Relaxed crystal structures

VAlB (Cmcm), relaxed in PBE:
{"group": "Cmcm", "cell": {"a": 3.093, "b": 14.195, "c": 3.008}, "sites": [["V", "4c", 0, 0.4167, 0.25], ["Al", "4c", 0, 0.1933, 0.25], ["B", "4c", 0, 0.0318, 0.25]]}

TcAlB (Cmcm), relaxed in r2SCAN:
{"group": "Cmcm", "cell": {"a": 3.01, "b": 14.03, "c": 3.141}, "sites": [["Tc", "4c", 0, 0.4058, 0.25], ["Al", "4c", 0, 0.1971, 0.25], ["B", "4c", 0, 0.032, 0.25]]}

TcAlSi (Fdd2), relaxed in r2SCAN:
{"group": "Fdd2", "cell": {"a": 4.607, "b": 8.703, "c": 7.973}, "sites": [["Tc", "8a", 0, 0, 0], ["Al", "8a", 0, 0, 0.3353], ["Si", "8a", 0, 0, 0.6711]]}
